Crystal record: NbVMo4 (Cmmm)

NbVMo4 was derived from NbWMo4 (Cmmm; itself a constructed crystal) by replacing W by V.

We optimised the atoms and lattice with plane-wave r2SCAN, keeping the symmetry. For comparison we relaxed it with the hybrid HSE06.

Computing times, on virtual CPUs of a shared AMD EPYC server
Method | k-points | One run
r2SCAN | 9×9×8 | 45 s on 1 CPU
r2SCAN+rVV10+SOC | 9×9×8 | 67 s on 2 CPUs
HISS | 7×7×7 | 41 s on 4 CPUs
HSE06 | 7×7×7 | 44 s on 4 CPUs
PBEsol+DMFT (w2dynamics) | 8×8×8 | not given
One run is the wall time to compute the 6-atom cell from scratch, at fixed geometry with those k-points, plus any analysis of its bands, orbitals and charges, which differs between methods. DMFT's k-points and times are for primitive cells, which can have fewer atoms, and one run covers its bands and all the iterations of its loop.

The plasma energy is the unscreened one, from the bands' slopes on the Fermi surface, which was sampled on a fine grid of its own, and not on the k-mesh. It is not the plasmon's energy, which is shifted by transitions between bands. Among metals that have been measured, Drude fits to optical data mostly come within 10% of such values for simple and noble metals. They are up to about 40% lower for transition metals and their compounds, and lower still for strongly correlated ones. The mean over directions is a root mean square. The resistivity is only the part that phonons cause in a perfect, ordered crystal, by the Boltzmann equation with harmonic phonons and no thermal expansion. In tests, half of 74 compounds measured 1.1 to 2 times r2SCAN's value, or 1.2 to 2.1 times PBEsol's, in part from their defects. A quarter measured more, carbides often several times as much, and a few about a third less than was computed. The mean over directions is the inverse of the mean conductivity, and is near a polycrystal's value. HSE06 tends to make a metal's bands too wide and its moments too large, so a GGA is often nearer to measurement.

Orthorhombic, Cmmm (No. 65), with a = 4.441 Å, b = 9.459 Å, c = 4.448 Å
Nb 2a (0, 0, 0)
Mo 4i (0, 0.332, 0), 4j (0, 0.169, 1/2)
V 2c (0, 1/2, 1/2)

At 0 K, r2SCAN finds no imaginary vibration in a supercell of 162 atoms.

Property | Method and value
Formation energy (eV/atom) | r2SCAN gives −0.107, HSE06 gives −0.115
Volume per atom (Å³) | r2SCAN gives 15.57, HSE06 gives 15.32
Resistivity from phonons at 300 K (mean over directions), in μΩ cm | r2SCAN gives 5.50
Drude plasma energy (mean over directions), in eV | r2SCAN gives 6.80

It has no band gap in r2SCAN, and the states at the Fermi level are mainly Mo d and V d. It has none in HISS or HSE06 either. Dynamical mean-field theory (PBEsol+DMFT in w2dynamics; U = 3.2 eV and J = 0.53 eV on Mo d; U = 3 eV and J = 0.48 eV on Nb d; U = 4.9 eV and J = 0.64 eV on V d) describes the paramagnet at 600 K. Such results depend on U and J. The paramagnet is a Fermi liquid. It has a mass enhancement of 1.1 and no large unscreened d moment.